Relaxed structures from a DFT study of the etch step (*N)SiF3 + H2O(g) → *NH + SiF3(OH)(g) (H2O breaking the last Si-N back bond; once the site has reacted with 2 HF; the site also has a dative bond) on β-Si3N4(0001) with 6.0 NH2 and 6.0 NH per nm²

They can include metastable forms and reference structures, such as a clean host or a free molecule. Learned potentials proposed many of the starting structures, and made any amorphous part.

A slab (F3H47N68OSi45), relaxed in r2SCAN+rVV10 with the first 60 atoms held:
164
Lattice="13.1581 0 0 -6.5791 11.3953 0 0 0 25" pbc="T T F"
H 10.91 0.98 6
H 6.86 1.36 6
H 1.97 1.46 6
H 4.33 4.77 6
H 0.28 5.16 6
H 8.55 5.26 6
H -2.25 8.57 6
H 6.86 8.96 6
H 1.97 9.06 6
H 4.55 1.87 6.36
H -0.66 2.73 6.36
H 9.27 3 6.36
H -2.03 5.66 6.36
H 5.92 6.52 6.36
H 2.69 6.8 6.36
H 4.55 9.46 6.36
H -0.66 10.32 6.36
H -3.89 10.6 6.36
N 8.77 0 7.2
Si 10.49 0.21 7.2
Si 7.73 1.38 7.2
Si 1.52 2.21 7.2
N -0.2 2.39 7.2
N 4.61 2.43 7.2
N 8.75 2.78 7.2
N 2.19 3.8 7.2
Si 3.91 4.01 7.2
Si 1.15 5.18 7.2
Si 8.1 6.01 7.2
N -1.97 6.22 7.2
N 6.38 6.19 7.2
N 2.17 6.58 7.2
N 8.768 7.6 7.2
Si -2.67 7.81 7.2
Si 7.73 8.98 7.2
Si 1.52 9.8 7.2
N -0.2 9.99 7.2
N 4.61 10.02 7.2
N -4.41 10.38 7.2
N 4.39 0 8.65
N 10.98 1.02 8.65
N 1.97 1.37 8.65
N 6.78 1.41 8.65
Si 5.06 1.59 8.65
Si -1.15 2.42 8.65
Si 9.25 3.59 8.65
N -2.19 3.8 8.65
N 4.41 4.82 8.65
N 0.2 5.2 8.65
N 8.55 5.17 8.65
Si -1.52 5.39 8.65
Si 5.43 6.22 8.65
Si 2.67 7.38 8.65
N 4.39 7.6 8.65
N -2.17 8.62 8.65
N 1.97 8.97 8.65
N 6.78 9 8.65
Si 5.06 9.19 8.65
Si -1.15 10.02 8.65
Si -3.91 11.18 8.65
N 8.77 0.009 10.124
Si 10.491 0.202 10.107
Si 7.735 1.396 10.103
Si 1.506 2.209 10.098
N -0.218 2.4 10.099
N 4.63 2.414 10.099
N 8.76 2.797 10.097
Si 3.927 3.996 10.121
Si 1.167 5.185 10.091
Si 8.085 6.004 10.102
N -1.95 6.214 10.099
N 6.357 6.178 10.098
N 2.179 6.593 10.099
N -4.383 7.591 10.125
Si -2.663 7.798 10.103
Si 7.74 8.979 10.1
Si 1.51 9.816 10.098
N -0.213 9.989 10.093
N 4.62 10.012 10.097
N -4.389 10.372 10.096
N 2.202 3.8 10.17
N 1.999 1.337 11.473
N 0.225 5.199 11.543
N 10.98 1.005 11.561
N 6.792 1.427 11.56
Si 5.069 1.569 11.557
Si -1.166 2.409 11.557
Si 9.25 3.604 11.555
N 4.402 4.793 11.596
N 8.553 5.181 11.55
Si -1.502 5.385 11.558
Si 5.417 6.204 11.564
Si 2.668 7.427 11.55
N -2.156 8.593 11.557
N 1.965 8.995 11.55
N 6.807 9.018 11.556
Si 5.087 9.185 11.558
Si -1.144 9.992 11.56
Si -3.897 11.173 11.56
N -2.191 3.803 11.653
N 4.387 7.596 11.65
N -2.178 11.37 11.661
H 2.247 1.969 12.231
N 4.5 2.416 12.923
N 8.752 2.732 12.94
N 6.461 6.25 12.906
N 2.13 6.588 12.946
N -0.141 9.997 12.943
N 4.586 10.057 12.933
Si 10.48 0.221 13.033
Si 7.72 1.368 13.023
N -0.211 2.468 12.977
Si 1.18 5.177 12.961
Si 8.144 6.025 13.005
N -1.972 6.249 12.958
Si -2.646 7.825 13.029
Si 7.73 8.953 13.025
Si 1.555 9.812 13.026
N -4.424 10.364 12.991
H 0.447 1.703 13.067
Si 3.97 4.027 13.107
N 8.771 0.013 13.172
N -4.349 7.609 13.164
N 2.27 3.957 13.486
H 9.489 2.729 13.641
H -2.431 5.636 13.631
H 2.902 6.521 13.609
H 6.106 6.892 13.615
H -3.639 10.26 13.638
H -0.495 10.661 13.629
H 4.175 1.801 13.662
H 4.237 9.428 13.653
H -0.832 2.426 13.779
N 6.719 1.302 14.426
H -0.63 4.595 14.438
N 4.61 4.887 14.444
N 8.698 5.193 14.419
N -2.232 8.742 14.429
N 6.723 8.814 14.419
N 2.135 9.017 14.44
N 10.947 1.043 14.485
N 0.288 5.016 14.502
H 5.6 5.065 14.488
H -5.381 11.292 14.515
H 6.067 2.053 14.603
H 8.353 4.256 14.569
H 1.851 8.074 14.65
H -1.261 8.943 14.611
H 6.145 9.615 14.633
H 11.877 0.822 14.843
H 0.194 5.871 15.039
Si 1.698 3.7 15.108
H 10.276 0.924 15.232
H 7.257 8.587 15.248
O 0.646 0.156 15.274
H 7.179 1.013 15.277
H 8.643 5.739 15.268
H -2.729 8.497 15.273
H 2.201 9.586 15.271
H 4.204 4.737 15.355
F 2.783 2.514 15.479
H 1.038 0.965 15.619
F 0.474 2.855 15.743
F 2.207 4.765 16.205

A slab (F3H47N68OSi45), relaxed in r2SCAN+rVV10 with the first 60 atoms held:
164
Lattice="13.1581 0 0 -6.5791 11.3953 0 0 0 25" pbc="T T F"
H 10.91 0.98 6
H 6.86 1.36 6
H 1.97 1.46 6
H 4.33 4.77 6
H 0.28 5.16 6
H 8.55 5.26 6
H -2.25 8.57 6
H 6.86 8.96 6
H 1.97 9.06 6
H 4.55 1.87 6.36
H -0.66 2.73 6.36
H 9.27 3 6.36
H -2.03 5.66 6.36
H 5.92 6.52 6.36
H 2.69 6.8 6.36
H 4.55 9.46 6.36
H -0.66 10.32 6.36
H -3.89 10.6 6.36
N 8.77 0 7.2
Si 10.49 0.21 7.2
Si 7.73 1.38 7.2
Si 1.52 2.21 7.2
N -0.2 2.39 7.2
N 4.61 2.43 7.2
N 8.75 2.78 7.2
N 2.19 3.8 7.2
Si 3.91 4.01 7.2
Si 1.15 5.18 7.2
Si 8.1 6.01 7.2
N -1.97 6.22 7.2
N 6.38 6.19 7.2
N 2.17 6.58 7.2
N 8.768 7.6 7.2
Si -2.67 7.81 7.2
Si 7.73 8.98 7.2
Si 1.52 9.8 7.2
N -0.2 9.99 7.2
N 4.61 10.02 7.2
N -4.41 10.38 7.2
N 4.39 0 8.65
N 10.98 1.02 8.65
N 1.97 1.37 8.65
N 6.78 1.41 8.65
Si 5.06 1.59 8.65
Si -1.15 2.42 8.65
Si 9.25 3.59 8.65
N -2.19 3.8 8.65
N 4.41 4.82 8.65
N 0.2 5.2 8.65
N 8.55 5.17 8.65
Si -1.52 5.39 8.65
Si 5.43 6.22 8.65
Si 2.67 7.38 8.65
N 4.39 7.6 8.65
N -2.17 8.62 8.65
N 1.97 8.97 8.65
N 6.78 9 8.65
Si 5.06 9.19 8.65
Si -1.15 10.02 8.65
Si -3.91 11.18 8.65
N 8.777 0.01 10.132
Si 10.498 0.203 10.112
Si 7.737 1.396 10.104
Si 1.518 2.216 10.089
N -0.214 2.405 10.104
N 4.631 2.416 10.096
N 8.77 2.795 10.101
N 2.2 3.805 10.135
Si 3.923 3.996 10.111
Si 1.166 5.185 10.083
Si 8.082 6 10.105
N -1.966 6.211 10.094
N 6.354 6.174 10.104
N 2.173 6.596 10.102
N 8.77 7.588 10.125
Si -2.671 7.801 10.103
Si 7.736 8.976 10.103
Si 1.511 9.814 10.102
N -0.213 9.988 10.095
N 4.621 10.011 10.101
N -4.393 10.368 10.092
N 2.011 1.345 11.453
N 0.206 5.19 11.524
N 11.004 1.003 11.58
N 6.791 1.427 11.556
Si 5.066 1.573 11.558
Si -1.145 2.413 11.56
Si 9.253 3.599 11.565
N 4.388 4.792 11.581
N 8.554 5.177 11.556
Si -1.512 5.396 11.554
Si 5.407 6.192 11.571
Si 2.657 7.419 11.562
N -2.168 8.596 11.554
N 1.965 8.993 11.554
N 6.799 8.996 11.557
Si 5.083 9.173 11.559
Si -1.152 9.992 11.561
Si -3.9 11.177 11.552
N -2.175 3.796 11.693
N 4.378 7.588 11.662
N -2.18 11.374 11.657
H 2.214 1.969 12.231
N 4.519 2.419 12.937
N 8.746 2.721 12.94
Si 1.171 5.17 12.934
N 6.438 6.213 12.931
N -1.994 6.258 12.948
N -0.152 9.977 12.943
N 4.589 10.048 12.944
N -4.462 10.368 12.946
Si 10.462 0.199 13.033
H 0.326 1.403 12.983
Si 7.71 1.357 13.02
N -0.165 2.3 13.044
Si 8.13 6.021 13.013
N 2.096 6.59 12.96
Si -2.666 7.841 13.033
Si 7.725 8.969 13.031
Si 1.539 9.794 13.036
Si 3.892 4.008 13.062
N 8.761 -0.001 13.16
N -4.372 7.608 13.174
N 2.194 3.865 13.283
H 4.094 1.788 13.61
H -2.472 5.648 13.612
H 6.08 6.852 13.639
H 4.205 9.412 13.643
H -0.905 2.173 13.74
H 9.463 2.746 13.658
H 2.844 6.53 13.653
H -3.859 10.518 13.749
H -0.526 10.602 13.654
H -0.804 4.66 14.275
N 6.72 1.293 14.426
N 0.196 4.768 14.386
N 4.419 4.898 14.438
N 8.701 5.186 14.421
N -2.229 8.72 14.447
N 6.736 8.863 14.444
N 10.878 1.016 14.506
N 2.128 9.021 14.456
F 2.031 1.67 14.552
H 6.031 2.014 14.579
Si 1.248 3.117 14.604
H 8.324 4.263 14.587
H 5.407 5.055 14.567
H -1.247 8.833 14.649
H 6.105 9.629 14.627
H 1.832 8.101 14.744
H 11.767 0.914 14.977
H 10.14 1.034 15.194
H 0.347 5.422 15.159
H 7.159 0.993 15.283
H 3.962 4.62 15.296
H 8.665 5.743 15.265
H -2.743 8.456 15.276
H 7.247 8.617 15.281
H 2.253 9.629 15.252
F 0.061 2.518 15.589
F 2.106 3.756 15.895
H 1.934 5.46 16.433
O 1.591 6.37 16.416
H 1.391 6.581 17.331

A slab (F3H47N68OSi45), relaxed in r2SCAN+rVV10 with the first 60 atoms held:
164
Lattice="13.1581 0 0 -6.5791 11.3953 0 0 0 25" pbc="T T F"
H 10.91 0.98 6
H 6.86 1.36 6
H 1.97 1.46 6
H 4.33 4.77 6
H 0.28 5.16 6
H 8.55 5.26 6
H -2.25 8.57 6
H 6.86 8.96 6
H 1.97 9.06 6
H 4.55 1.87 6.36
H -0.66 2.73 6.36
H 9.27 3 6.36
H -2.03 5.66 6.36
H 5.92 6.52 6.36
H 2.69 6.8 6.36
H 4.55 9.46 6.36
H -0.66 10.32 6.36
H -3.89 10.6 6.36
N 8.77 0 7.2
Si 10.49 0.21 7.2
Si 7.73 1.38 7.2
Si 1.52 2.21 7.2
N -0.2 2.39 7.2
N 4.61 2.43 7.2
N 8.75 2.78 7.2
N 2.19 3.8 7.2
Si 3.91 4.01 7.2
Si 1.15 5.18 7.2
Si 8.1 6.01 7.2
N -1.97 6.22 7.2
N 6.38 6.19 7.2
N 2.17 6.58 7.2
N 8.768 7.6 7.2
Si -2.67 7.81 7.2
Si 7.73 8.98 7.2
Si 1.52 9.8 7.2
N -0.2 9.99 7.2
N 4.61 10.02 7.2
N -4.41 10.38 7.2
N 4.39 0 8.65
N 10.98 1.02 8.65
N 1.97 1.37 8.65
N 6.78 1.41 8.65
Si 5.06 1.59 8.65
Si -1.15 2.42 8.65
Si 9.25 3.59 8.65
N -2.19 3.8 8.65
N 4.41 4.82 8.65
N 0.2 5.2 8.65
N 8.55 5.17 8.65
Si -1.52 5.39 8.65
Si 5.43 6.22 8.65
Si 2.67 7.38 8.65
N 4.39 7.6 8.65
N -2.17 8.62 8.65
N 1.97 8.97 8.65
N 6.78 9 8.65
Si 5.06 9.19 8.65
Si -1.15 10.02 8.65
Si -3.91 11.18 8.65
N 8.767 0.005 10.125
Si 10.485 0.201 10.1
Si 7.736 1.396 10.103
Si 1.507 2.213 10.093
N -0.219 2.4 10.095
N 4.631 2.423 10.093
N 8.762 2.797 10.099
Si 3.919 4.001 10.116
Si 1.159 5.186 10.116
Si 8.084 6.002 10.103
N -1.94 6.214 10.102
N 6.357 6.179 10.098
N 2.176 6.592 10.099
N -4.382 7.588 10.129
Si -2.66 7.796 10.105
Si 7.742 8.979 10.101
Si 1.507 9.81 10.101
N -0.216 9.987 10.096
N 4.618 10.015 10.094
N -4.386 10.368 10.092
N 2.198 3.801 10.17
N 2.007 1.337 11.453
Si 5.07 1.582 11.547
Si -1.168 2.407 11.545
Si 2.674 7.417 11.547
N 10.972 1.007 11.554
N 6.792 1.426 11.557
Si 9.251 3.607 11.558
N 4.388 4.808 11.586
N 0.241 5.193 11.595
N 8.54 5.179 11.556
Si -1.49 5.385 11.566
Si 5.413 6.214 11.559
N 4.39 7.608 11.644
N -2.169 8.605 11.555
N 1.962 8.987 11.555
N 6.803 9.02 11.555
Si 5.087 9.193 11.552
Si -1.15 9.998 11.562
Si -3.893 11.175 11.551
N -2.185 3.802 11.662
N -2.174 11.384 11.664
H 2.221 1.953 12.228
N 4.515 2.457 12.906
N 8.748 2.732 12.939
N -2.042 6.261 12.923
N 6.445 6.26 12.914
N 2.183 6.545 12.926
N -0.148 9.987 12.947
N 4.581 10.064 12.935
Si 10.463 0.224 13.016
Si 7.715 1.371 13.02
N -0.191 2.394 12.957
Si 8.132 6.032 13.009
Si -2.683 7.846 13.025
Si 7.723 8.985 13.03
Si 1.546 9.801 13.031
N -4.438 10.364 12.951
H 0.336 1.532 13.061
Si 3.973 4.063 13.105
Si 1.146 5.206 13.086
N 8.76 0.008 13.172
N -4.382 7.622 13.185
H 9.475 2.739 13.65
N 2.252 3.927 13.569
H -2.449 5.638 13.619
H 6.109 6.939 13.597
H 4.183 9.429 13.626
H -0.517 10.627 13.646
H 4.34 1.824 13.678
H 2.861 6.627 13.677
H -3.782 10.447 13.722
H -0.8 2.515 13.757
H -0.452 6.262 14.338
N 6.718 1.331 14.432
N 8.674 5.194 14.424
N -2.22 8.709 14.444
N 6.72 8.882 14.435
N 2.14 9.025 14.446
N 10.89 1.063 14.483
N 4.631 4.766 14.504
H 5.564 5.141 14.474
N 0.198 5.5 14.514
F 2.249 1.411 14.615
H 8.316 4.261 14.572
H -1.241 8.881 14.614
H 6.069 9.635 14.599
H 6.166 2.147 14.658
H 1.878 8.098 14.742
H 11.828 0.969 14.848
Si 1.951 2.943 14.9
H -0.35 4.731 14.877
H 10.233 0.881 15.23
H 4.029 5.245 15.162
H 2.268 9.624 15.248
H 7.169 0.971 15.26
H 8.613 5.74 15.273
H -2.699 8.428 15.288
H 7.221 8.647 15.281
F 0.498 2.948 15.545
H 1.509 5.991 15.682
O 2.338 6.31 16.122
F 2.85 3.253 16.167
H 2.4 5.804 16.936

A slab (F3H47N68OSi45), relaxed in r2SCAN+rVV10 with the first 60 atoms held:
164
Lattice="13.1581 0 0 -6.5791 11.3953 0 0 0 25" pbc="T T F"
H 10.91 0.98 6
H 6.86 1.36 6
H 1.97 1.46 6
H 4.33 4.77 6
H 0.28 5.16 6
H 8.55 5.26 6
H -2.25 8.57 6
H 6.86 8.96 6
H 1.97 9.06 6
H 4.55 1.87 6.36
H -0.66 2.73 6.36
H 9.27 3 6.36
H -2.03 5.66 6.36
H 5.92 6.52 6.36
H 2.69 6.8 6.36
H 4.55 9.46 6.36
H -0.66 10.32 6.36
H -3.89 10.6 6.36
N 8.77 0 7.2
Si 10.49 0.21 7.2
Si 7.73 1.38 7.2
Si 1.52 2.21 7.2
N -0.2 2.39 7.2
N 4.61 2.43 7.2
N 8.75 2.78 7.2
N 2.19 3.8 7.2
Si 3.91 4.01 7.2
Si 1.15 5.18 7.2
Si 8.1 6.01 7.2
N -1.97 6.22 7.2
N 6.38 6.19 7.2
N 2.17 6.58 7.2
N 8.768 7.6 7.2
Si -2.67 7.81 7.2
Si 7.73 8.98 7.2
Si 1.52 9.8 7.2
N -0.2 9.99 7.2
N 4.61 10.02 7.2
N -4.41 10.38 7.2
N 4.39 0 8.65
N 10.98 1.02 8.65
N 1.97 1.37 8.65
N 6.78 1.41 8.65
Si 5.06 1.59 8.65
Si -1.15 2.42 8.65
Si 9.25 3.59 8.65
N -2.19 3.8 8.65
N 4.41 4.82 8.65
N 0.2 5.2 8.65
N 8.55 5.17 8.65
Si -1.52 5.39 8.65
Si 5.43 6.22 8.65
Si 2.67 7.38 8.65
N 4.39 7.6 8.65
N -2.17 8.62 8.65
N 1.97 8.97 8.65
N 6.78 9 8.65
Si 5.06 9.19 8.65
Si -1.15 10.02 8.65
Si -3.91 11.18 8.65
N 8.777 0.01 10.13
Si 10.499 0.205 10.113
Si 7.736 1.395 10.104
Si 1.514 2.213 10.092
N -0.216 2.405 10.109
N 4.627 2.413 10.096
N 8.77 2.793 10.1
N 2.198 3.803 10.136
Si 3.922 3.995 10.11
Si 1.166 5.185 10.082
Si 8.084 6.001 10.103
N -1.965 6.211 10.095
N 6.356 6.174 10.102
N 2.176 6.595 10.101
N 8.771 7.588 10.123
Si -2.67 7.8 10.102
Si 7.738 8.977 10.101
Si 1.51 9.816 10.1
N -0.214 9.99 10.095
N 4.621 10.012 10.1
N -4.392 10.369 10.094
N 2.006 1.34 11.459
N 0.208 5.202 11.527
N 10.999 1.006 11.579
N 6.788 1.429 11.555
Si 5.063 1.573 11.559
Si -1.143 2.412 11.576
Si 9.257 3.597 11.562
N 4.389 4.792 11.577
N 8.557 5.174 11.552
Si -1.512 5.396 11.556
Si 5.41 6.19 11.567
Si 2.665 7.423 11.556
N -2.165 8.594 11.554
N 1.961 8.99 11.551
N 6.801 9.001 11.554
Si 5.085 9.177 11.558
Si -1.153 9.993 11.561
Si -3.905 11.172 11.56
N -2.174 3.797 11.692
N 4.384 7.589 11.656
N -2.184 11.373 11.664
H 2.221 1.97 12.229
N 4.522 2.424 12.939
N 8.748 2.721 12.939
Si 1.185 5.181 12.924
N 6.439 6.204 12.928
N -0.154 9.979 12.945
N 4.587 10.05 12.938
Si 10.457 0.199 13.034
H 0.377 1.45 12.966
Si 7.708 1.361 13.019
Si 8.13 6.013 13.009
N -1.988 6.254 12.956
N 2.121 6.593 12.961
Si -2.665 7.835 13.03
Si 7.72 8.954 13.03
Si 1.539 9.801 13.026
N -4.456 10.36 12.967
N 8.753 0.002 13.148
N -0.166 2.313 13.061
Si 3.897 4.013 13.061
N -4.368 7.598 13.163
N 2.196 3.868 13.269
H 4.109 1.794 13.621
H -2.481 5.642 13.608
H 2.902 6.488 13.613
H 6.09 6.857 13.63
H -0.513 10.631 13.64
H 9.45 2.775 13.669
H 4.235 9.418 13.655
H -3.746 10.381 13.697
H -0.892 2.104 13.763
H -0.778 4.728 14.311
N 6.722 1.294 14.427
N 0.226 4.817 14.4
N 4.4 4.918 14.433
N 8.702 5.184 14.422
N -2.251 8.738 14.437
N 6.722 8.801 14.427
N 2.128 9.02 14.443
N 10.923 0.99 14.498
F 2.02 1.698 14.589
H 6.041 2.02 14.591
Si 1.276 3.173 14.632
H 8.307 4.271 14.602
H 5.382 5.086 14.586
H -1.276 8.908 14.63
H 1.84 8.081 14.661
H 6.125 9.576 14.675
H 11.741 0.627 14.987
H 10.179 1.128 15.168
H 0.404 5.434 15.187
H -5.643 11.244 15.243
H 7.169 0.994 15.281
H 3.907 4.677 15.284
H 8.673 5.75 15.259
H -2.757 8.484 15.273
H 7.234 8.516 15.252
H 2.209 9.597 15.267
F 0.075 2.613 15.635
F 2.133 3.823 15.877
O -6.318 11.299 15.932
H 0.324 0.833 16.196

A slab (F3H45N68Si45), relaxed in r2SCAN+rVV10 with the first 60 atoms held:
161
Lattice="13.1581 0 0 -6.5791 11.3953 0 0 0 25" pbc="T T F"
H 10.91 0.98 6
H 6.86 1.36 6
H 1.97 1.46 6
H 4.33 4.77 6
H 0.28 5.16 6
H 8.55 5.26 6
H -2.25 8.57 6
H 6.86 8.96 6
H 1.97 9.06 6
H 4.55 1.87 6.36
H -0.66 2.73 6.36
H 9.27 3 6.36
H -2.03 5.66 6.36
H 5.92 6.52 6.36
H 2.69 6.8 6.36
H 4.55 9.46 6.36
H -0.66 10.32 6.36
H -3.89 10.6 6.36
N 8.77 0 7.2
Si 10.49 0.21 7.2
Si 7.73 1.38 7.2
Si 1.52 2.21 7.2
N -0.2 2.39 7.2
N 4.61 2.43 7.2
N 8.75 2.78 7.2
N 2.19 3.8 7.2
Si 3.91 4.01 7.2
Si 1.15 5.18 7.2
Si 8.1 6.01 7.2
N -1.97 6.22 7.2
N 6.38 6.19 7.2
N 2.17 6.58 7.2
N 8.768 7.6 7.2
Si -2.67 7.81 7.2
Si 7.73 8.98 7.2
Si 1.52 9.8 7.2
N -0.2 9.99 7.2
N 4.61 10.02 7.2
N -4.41 10.38 7.2
N 4.39 0 8.65
N 10.98 1.02 8.65
N 1.97 1.37 8.65
N 6.78 1.41 8.65
Si 5.06 1.59 8.65
Si -1.15 2.42 8.65
Si 9.25 3.59 8.65
N -2.19 3.8 8.65
N 4.41 4.82 8.65
N 0.2 5.2 8.65
N 8.55 5.17 8.65
Si -1.52 5.39 8.65
Si 5.43 6.22 8.65
Si 2.67 7.38 8.65
N 4.39 7.6 8.65
N -2.17 8.62 8.65
N 1.97 8.97 8.65
N 6.78 9 8.65
Si 5.06 9.19 8.65
Si -1.15 10.02 8.65
Si -3.91 11.18 8.65
N 8.769 0.005 10.124
Si 10.488 0.198 10.101
Si 7.737 1.395 10.103
Si 1.509 2.213 10.095
N -0.217 2.399 10.094
N 4.635 2.417 10.098
N 8.76 2.798 10.098
Si 3.928 3.998 10.12
Si 1.165 5.185 10.093
Si 8.085 6.006 10.102
N -1.95 6.214 10.1
N 6.357 6.182 10.098
N 2.176 6.595 10.102
N -4.383 7.593 10.128
Si -2.662 7.799 10.105
Si 7.739 8.981 10.104
Si 1.508 9.811 10.099
N -0.214 9.986 10.094
N 4.619 10.01 10.098
N -4.39 10.373 10.095
N 2.203 3.804 10.165
N 2.016 1.347 11.462
Si -1.17 2.406 11.544
N 0.224 5.19 11.549
N 10.974 1.005 11.554
N 6.797 1.423 11.558
Si 5.075 1.57 11.553
Si 9.247 3.607 11.558
N 4.406 4.796 11.593
N 8.551 5.185 11.554
Si -1.502 5.387 11.562
Si 5.417 6.208 11.565
Si 2.66 7.419 11.559
N -2.156 8.594 11.558
N 1.962 8.991 11.555
N 6.805 9.018 11.562
Si 5.086 9.185 11.561
Si -1.146 9.993 11.561
Si -3.893 11.179 11.554
N -2.191 3.802 11.661
N 4.381 7.597 11.659
N -2.173 11.374 11.656
H 2.245 1.976 12.228
N -0.197 2.434 12.944
N 4.529 2.42 12.926
N 8.746 2.734 12.941
N 6.458 6.257 12.911
N -0.143 9.998 12.944
N 4.583 10.06 12.94
Si 10.476 0.224 13.022
Si 7.717 1.369 13.024
H 0.446 1.658 13.045
Si 1.178 5.147 12.971
Si 8.143 6.036 13.009
N -1.979 6.255 12.956
N 2.123 6.568 12.955
Si -2.651 7.835 13.036
Si 7.737 8.982 13.033
Si 1.55 9.813 13.026
N -4.43 10.376 12.965
Si 3.981 4.025 13.1
N 8.772 0.012 13.177
N -4.357 7.621 13.179
N 2.282 3.925 13.466
H 9.481 2.731 13.643
H -2.431 5.642 13.635
H 2.901 6.496 13.612
H 6.1 6.899 13.617
H 4.195 9.43 13.641
H -0.502 10.655 13.634
H 4.187 1.807 13.659
H -3.726 10.395 13.7
H -0.78 2.488 13.767
N 6.723 1.297 14.431
H -0.654 4.547 14.422
N 4.59 4.905 14.443
N 8.693 5.196 14.421
N -2.218 8.732 14.442
N 6.738 8.873 14.439
N 2.137 9.009 14.436
N 10.906 1.071 14.48
N 0.281 4.926 14.506
H 5.58 5.085 14.496
H 6.063 2.039 14.611
H 8.342 4.26 14.565
H 1.848 8.062 14.622
H -1.241 8.909 14.618
H 6.098 9.637 14.605
H 11.847 1.002 14.844
Si 1.728 3.566 15.071
H 0.215 5.756 15.086
H 10.255 0.888 15.233
H 7.188 1.008 15.279
H 4.196 4.699 15.349
H 8.636 5.74 15.271
H -2.705 8.464 15.285
H 7.245 8.646 15.283
H 2.153 9.567 15.277
F 2.897 2.468 15.423
F 0.535 2.611 15.581
F 2.138 4.608 16.233

A slab (H46N68Si44), relaxed in r2SCAN+rVV10 with the first 60 atoms held:
158
Lattice="13.1581 0 0 -6.5791 11.3953 0 0 0 25" pbc="T T F"
H 10.91 0.98 6
H 6.86 1.36 6
H 1.97 1.46 6
H 4.33 4.77 6
H 0.28 5.16 6
H 8.55 5.26 6
H -2.25 8.57 6
H 6.86 8.96 6
H 1.97 9.06 6
H 4.55 1.87 6.36
H -0.66 2.73 6.36
H 9.27 3 6.36
H -2.03 5.66 6.36
H 5.92 6.52 6.36
H 2.69 6.8 6.36
H 4.55 9.46 6.36
H -0.66 10.32 6.36
H -3.89 10.6 6.36
N 8.77 0 7.2
Si 10.49 0.21 7.2
Si 7.73 1.38 7.2
Si 1.52 2.21 7.2
N -0.2 2.39 7.2
N 4.61 2.43 7.2
N 8.75 2.78 7.2
N 2.19 3.8 7.2
Si 3.91 4.01 7.2
Si 1.15 5.18 7.2
Si 8.1 6.01 7.2
N -1.97 6.22 7.2
N 6.38 6.19 7.2
N 2.17 6.58 7.2
N 8.768 7.6 7.2
Si -2.67 7.81 7.2
Si 7.73 8.98 7.2
Si 1.52 9.8 7.2
N -0.2 9.99 7.2
N 4.61 10.02 7.2
N -4.41 10.38 7.2
N 4.39 0 8.65
N 10.98 1.02 8.65
N 1.97 1.37 8.65
N 6.78 1.41 8.65
Si 5.06 1.59 8.65
Si -1.15 2.42 8.65
Si 9.25 3.59 8.65
N -2.19 3.8 8.65
N 4.41 4.82 8.65
N 0.2 5.2 8.65
N 8.55 5.17 8.65
Si -1.52 5.39 8.65
Si 5.43 6.22 8.65
Si 2.67 7.38 8.65
N 4.39 7.6 8.65
N -2.17 8.62 8.65
N 1.97 8.97 8.65
N 6.78 9 8.65
Si 5.06 9.19 8.65
Si -1.15 10.02 8.65
Si -3.91 11.18 8.65
N 8.769 0.009 10.133
Si 10.49 0.203 10.103
Si 7.736 1.4 10.103
Si 1.502 2.214 10.089
N -0.223 2.395 10.1
N 4.629 2.418 10.096
N 8.763 2.799 10.101
Si 3.918 4.001 10.113
Si 1.158 5.189 10.116
Si 8.087 6.001 10.104
N -1.955 6.213 10.098
N 6.363 6.188 10.095
N 2.181 6.593 10.1
N 8.774 7.589 10.132
Si -2.664 7.797 10.102
Si 7.738 8.975 10.102
Si 1.511 9.812 10.1
N -0.213 9.985 10.095
N 4.618 10.014 10.096
N -4.384 10.358 10.087
N 2.196 3.801 10.157
N 2.019 1.32 11.435
Si 5.067 1.575 11.549
Si -3.887 11.16 11.542
N 10.985 1.004 11.56
N 6.79 1.431 11.56
Si -1.159 2.406 11.569
Si 9.258 3.607 11.563
N 4.419 4.8 11.574
N 0.223 5.228 11.58
N 8.543 5.18 11.56
Si -1.498 5.391 11.564
Si 5.421 6.212 11.558
Si 2.673 7.413 11.555
N 4.393 7.604 11.648
N -2.169 8.602 11.556
N 1.965 8.987 11.553
N 6.802 9.03 11.561
Si 5.082 9.192 11.558
Si -1.146 9.992 11.559
N -2.178 3.802 11.666
N -2.171 11.375 11.663
H 2.346 1.941 12.161
N 4.482 2.434 12.915
N 8.755 2.731 12.943
N 6.441 6.244 12.924
N -2.032 6.259 12.934
N -0.148 9.993 12.945
N 4.57 10.062 12.941
Si 10.466 0.231 13.022
Si 7.721 1.371 13.016
N -0.179 2.369 12.965
Si 8.13 6.031 13.013
N 2.172 6.571 12.952
Si -2.68 7.837 13.023
Si 7.724 8.99 13.033
Si 1.546 9.804 13.022
N -4.423 10.375 12.969
Si 3.927 4.05 13.062
Si 1.127 5.22 13.067
N 8.761 0.005 13.179
H 0.325 1.526 13.196
N -4.383 7.625 13.185
H 1.793 3.052 13.416
N 2.241 3.954 13.366
H 9.507 2.682 13.629
H -2.448 5.626 13.616
H 2.932 6.531 13.629
H 6.093 6.909 13.613
H 4.174 9.428 13.634
H -0.506 10.655 13.632
H 4.246 1.805 13.672
H -0.433 2.956 13.747
H -3.688 10.342 13.673
N 6.709 1.327 14.424
N 4.496 4.901 14.445
N 0.093 5.155 14.447
N 8.682 5.198 14.425
N -2.23 8.728 14.436
N 6.72 8.892 14.438
N 2.115 8.996 14.442
N 10.843 1.101 14.474
H 6.126 2.136 14.586
H 8.38 4.243 14.551
H 5.474 5.114 14.557
H -0.615 5.865 14.556
H 1.794 8.052 14.599
H -1.245 8.893 14.586
H 6.069 9.649 14.591
H 11.8 1.293 14.721
H 10.329 0.765 15.277
H 7.206 1.08 15.269
H 4.03 4.686 15.313
H 0.581 4.969 15.312
H 8.614 5.727 15.283
H -2.682 8.407 15.282
H 7.229 8.677 15.284
H 2.056 9.552 15.284
